Relaxed structures: I4/mmm Pt2Si(101) on P-6m2 WC(10-10)

3 cells of Pt2Si(101) on 5 of WC(10-10), with [11-1] along [1-213]; the film is strained by −0.2% and −2.3% in the plane and +1.6% along its normal. The learned potential PET-MAD placed the film on the substrate, for up to three pairs of terminations. DFT then relaxed up to 6 Å on each side of the interface, with the rest of the substrate held and the rest of the film rigid, and the same atoms of each slab alone.

The interface (25 C, 24 Pt, 12 Si and 25 W atoms), relaxed in r2SCAN+rVV10:
86
Lattice="2.8329 2.9049 0 -8.4986 5.8098 0 0 0 38.4" pbc="T T F"
W -2.835 2.905 7.223
W -0.002 2.905 7.223
W 2.83 2.904 7.223
W -5.668 5.809 7.223
W -2.835 5.809 7.223
C -1.42 1.452 7.949
C 1.413 1.452 7.949
C -4.253 4.357 7.949
C -1.42 4.357 7.949
C -4.253 7.262 7.949
W -0.001 1.452 9.654
W -5.667 4.357 9.654
W -2.834 4.357 9.654
W -0.001 4.357 9.654
W -5.667 7.262 9.654
C -1.421 2.905 10.51
C 1.411 2.905 10.51
C -7.087 5.81 10.51
C -4.254 5.81 10.51
C -1.422 5.81 10.51
W 0 0 12.184
W -2.833 2.905 12.184
W 0 2.905 12.184
W -5.666 5.81 12.184
W -2.833 5.81 12.184
C -1.416 1.452 13.023
C 1.416 1.452 13.023
C -4.249 4.357 13.023
C -1.416 4.357 13.023
C -4.249 7.262 13.023
W 0.005 1.461 14.688
W -5.669 4.345 14.706
W -2.839 4.35 14.707
W -0.002 4.361 14.696
W -5.662 7.262 14.698
C -1.418 2.904 15.523
C 1.427 2.914 15.517
C -7.077 5.81 15.536
C -1.434 5.802 15.547
C -4.257 5.802 15.556
W 0 0.013 17.191
W -2.828 2.901 17.212
W 0.007 2.91 17.187
W -5.677 5.81 17.22
W -2.836 5.808 17.256
C -1.395 1.507 17.933
C -1.416 4.282 17.918
C -7.033 7.292 17.904
C -4.339 7.269 17.928
C -4.276 4.331 17.955
Pt -1.231 2.844 19.644
Pt -5.811 7.405 19.627
Pt -4.934 3.788 19.842
Si 1.077 3.4 20.503
Si -2.722 4.431 20.652
Si -6.523 5.335 20.677
Pt 0.406 1.21 21.346
Pt -0.483 5.019 21.438
Pt -4.277 6.047 21.516
Pt 1.13 3.484 23.062
Pt -2.669 4.454 23.103
Pt -6.471 5.48 23.12
Si 0.466 1.309 23.901
Si -3.275 2.242 23.917
Si -4.225 6.134 23.953
Pt -1.073 2.95 24.77
Pt -4.85 3.918 24.77
Pt -5.794 7.791 24.77
Pt 0.537 1.428 26.42
Pt -3.24 2.396 26.42
Pt -4.185 6.269 26.42
Si -1.035 3.066 27.246
Si -4.812 4.034 27.246
Si -5.756 7.907 27.246
Pt 1.174 3.74 28.089
Pt -2.603 4.708 28.089
Pt -6.38 5.677 28.089
Pt -1.015 3.08 29.678
Pt -4.792 4.048 29.678
Pt -5.736 7.922 29.678
Si 1.191 3.702 30.645
Si -2.586 4.67 30.645
Si -6.363 5.639 30.645
Pt 0.56 1.461 31.184
Pt -3.218 2.43 31.184
Pt -4.162 6.303 31.184

The strained slab of I4/mmm Pt2Si(101) alone (24 Pt and 12 Si atoms), relaxed in r2SCAN+rVV10:
36
Lattice="2.8329 2.9049 0 -8.4986 5.8098 0 0 0 25.6" pbc="T T F"
Pt -1.175 2.84 7.188
Pt -4.952 3.808 7.188
Pt -5.896 7.682 7.188
Si 1.027 3.503 7.763
Si -2.75 4.471 7.763
Si -6.527 5.439 7.763
Pt 0.404 1.225 8.685
Pt -0.54 5.099 8.685
Pt -4.317 6.067 8.685
Pt 1.053 3.476 10.295
Pt -2.724 4.444 10.295
Pt -6.501 5.413 10.295
Si 0.435 1.249 11.141
Si -0.509 5.122 11.141
Si -4.286 6.09 11.141
Pt -1.132 2.895 11.976
Pt -4.909 3.863 11.976
Pt -5.854 7.736 11.976
Pt 0.477 1.373 13.625
Pt -3.3 2.341 13.625
Pt -4.244 6.214 13.625
Si -1.094 3.011 14.452
Si -4.871 3.979 14.452
Si -5.816 7.852 14.452
Pt 1.115 3.685 15.294
Pt -2.663 4.653 15.294
Pt -6.44 5.622 15.294
Pt -1.075 3.025 16.884
Pt -4.852 3.993 16.884
Pt -5.796 7.866 16.884
Si 1.131 3.647 17.85
Si -2.646 4.615 17.85
Si -6.423 5.583 17.85
Pt 0.5 1.406 18.39
Pt -3.277 2.374 18.39
Pt -4.221 6.248 18.39
